Relaxed structures: K3Cl2I

Hydrostatic pressure was applied to K3Cl2I. The atoms and the lattice relaxed at each pressure.

K3Cl2I (P-6m2), at 2 GPa, relaxed in LDA (VASP):
{"group": "P-6m2", "cell": {"a": 4.187, "c": 11.601}, "sites": [["Cl", "2h", "1/3", "2/3", 0.3429], ["I", "1a", 0, 0, 0], ["K", "1f", "2/3", "1/3", 0.5], ["K", "2i", "2/3", "1/3", 0.1902]]}

K3Cl2I (P-6m2), at 4 GPa, relaxed in LDA (VASP):
{"group": "P-6m2", "cell": {"a": 4.086, "c": 11.481}, "sites": [["Cl", "2h", "1/3", "2/3", 0.3433], ["I", "1a", 0, 0, 0], ["K", "1f", "2/3", "1/3", 0.5], ["K", "2i", "2/3", "1/3", 0.1906]]}

K3Cl2I (P-6m2), at 6 GPa, relaxed in LDA (VASP):
{"group": "P-6m2", "cell": {"a": 4.003, "c": 11.403}, "sites": [["Cl", "2h", "1/3", "2/3", 0.3437], ["I", "1a", 0, 0, 0], ["K", "1f", "2/3", "1/3", 0.5], ["K", "2i", "2/3", "1/3", 0.1909]]}

K3Cl2I (P-6m2), at 8 GPa, relaxed in LDA (VASP):
{"group": "P-6m2", "cell": {"a": 3.931, "c": 11.356}, "sites": [["Cl", "2h", "1/3", "2/3", 0.344], ["I", "1a", 0, 0, 0], ["K", "1f", "2/3", "1/3", 0.5], ["K", "2i", "2/3", "1/3", 0.191]]}
